Relaxed structures from a DFT study of gaseous GaMe2(NC4H8); name: dimethyl(pyrrolidino)gallium

They can include metastable forms and fragments. An ion may have rearranged or come apart. Learned potentials proposed many of the starting structures.

The neutral form of GaMe2(NC4H8) (6 C, 1 Ga, 14 H and 1 N atoms, singlet), relaxed in ωB97X-D3(BJ):
22
pbc="F F F"
Ga -0.009 -0.743 1.394
C 1.668 -0.639 2.414
H 1.698 -1.364 3.24
H 1.802 0.37 2.837
H 2.532 -0.832 1.757
C -1.543 -1.934 1.699
H -2.455 -1.348 1.897
H -1.38 -2.613 2.549
H -1.74 -2.547 0.805
C 0.851 1.12 -2.035
C -0.559 0.559 -2.345
C -1.253 0.488 -0.968
N -0.162 0.411 -0.012
C 0.849 1.33 -0.506
H 1.628 0.393 -2.318
H 1.065 2.054 -2.577
H -1.118 1.188 -3.055
H -0.486 -0.447 -2.788
H -1.852 1.407 -0.806
H -1.935 -0.37 -0.87
H 0.572 2.379 -0.274
H 1.828 1.139 -0.04

The cation of GaMe2(NC4H8) (6 C, 1 Ga, 14 H and 1 N atoms, charge +1, doublet), relaxed in ωB97X-D3(BJ):
22
pbc="F F F"
Ga -0.035 -0.815 1.644
C 1.604 -0.359 2.558
H 1.601 -0.734 3.59
H 1.748 0.733 2.582
H 2.467 -0.801 2.033
C -1.697 -1.791 1.776
H -2.549 -1.093 1.781
H -1.735 -2.386 2.699
H -1.822 -2.469 0.916
C 0.809 1.152 -2.141
C -0.715 1.019 -2.24
C -1.022 -0.048 -1.187
N 0.003 0.087 -0.171
C 1.061 0.959 -0.644
H 1.31 0.353 -2.711
H 1.19 2.114 -2.507
H -1.209 1.966 -1.97
H -1.066 0.732 -3.24
H -2.022 -0.008 -0.725
H -0.919 -1.074 -1.6
H 0.953 1.912 -0.083
H 2.044 0.551 -0.36

The anion of GaMe2(NC4H8) (6 C, 1 Ga, 14 H and 1 N atoms, charge -1, doublet), relaxed in ωB97X-D3(BJ):
22
pbc="F F F"
Ga 0.321 -1.21 1.24
C 2.01 -0.563 2.154
H 2.785 -0.345 1.394
H 1.839 0.355 2.741
H 2.408 -1.331 2.841
C 0.552 -2.941 0.211
H 0.93 -3.745 0.867
H 1.284 -2.793 -0.607
H -0.394 -3.289 -0.236
C -0.628 2.28 -0.963
C -1.29 1.195 -1.85
C -1.297 -0.059 -0.945
N -0.196 0.147 -0.033
C -0.322 1.533 0.356
H 0.305 2.642 -1.423
H -1.281 3.157 -0.806
H -2.304 1.479 -2.182
H -0.687 1.011 -2.754
H -1.179 -0.998 -1.511
H -2.282 -0.118 -0.418
H 0.593 1.894 0.853
H -1.168 1.699 1.069

The neutral form of GaMe(NC4H8) (5 C, 1 Ga, 11 H and 1 N atoms, doublet), relaxed in ωB97X-D3(BJ):
18
pbc="F F F"
Ga 1.393 -1.567 -0.656
C 0.866 -3.133 0.459
H -0.114 -3.503 0.118
H 1.597 -3.951 0.404
H 0.771 -2.809 1.508
C -0.851 1.397 0.807
C 0.078 2.171 -0.162
C 0.397 1.154 -1.276
N 0.238 -0.143 -0.638
C -0.95 -0.019 0.197
H -0.411 1.352 1.814
H -1.843 1.866 0.905
H 1.004 2.472 0.351
H -0.39 3.085 -0.559
H 1.406 1.273 -1.699
H -0.328 1.269 -2.107
H -0.996 -0.816 0.955
H -1.867 -0.098 -0.421

The cation of GaMe(NC4H8) (5 C, 1 Ga, 11 H and 1 N atoms, charge +1, singlet), relaxed in ωB97X-D3(BJ):
18
pbc="F F F"
Ga 0.52 -1.79 -0.11
C 1.05 -3.616 -0.217
H 0.425 -4.208 0.469
H 0.905 -3.977 -1.246
H 2.106 -3.713 0.071
C -1.234 1.826 0.472
C 0.063 2.241 -0.225
C 0.5 0.958 -0.932
N 0.032 -0.118 -0.009
C -0.908 0.434 1.011
H -1.534 2.514 1.275
H -2.059 1.769 -0.255
H 0.819 2.543 0.517
H -0.07 3.072 -0.932
H 1.589 0.906 -1.087
H 0 0.861 -1.909
H -0.405 0.5 1.99
H -1.8 -0.202 1.117

The anion of GaMe(NC4H8) (5 C, 1 Ga, 11 H and 1 N atoms, charge -1, singlet), relaxed in ωB97X-D3(BJ):
18
pbc="F F F"
Ga -1.435 1.794 0.683
C -2.565 0.331 1.665
H -1.924 -0.284 2.328
H -3.346 0.797 2.294
H -3.063 -0.356 0.952
C 1.347 -1.079 -0.114
C 1.986 0.205 -0.7
C 0.765 1.018 -1.197
N -0.338 0.582 -0.378
C -0.176 -0.849 -0.306
H 1.702 -1.998 -0.616
H 1.583 -1.179 0.958
H 2.517 0.768 0.084
H 2.712 -0.01 -1.505
H 0.598 0.783 -2.277
H 0.906 2.11 -1.119
H -0.78 -1.286 0.503
H -0.49 -1.348 -1.256
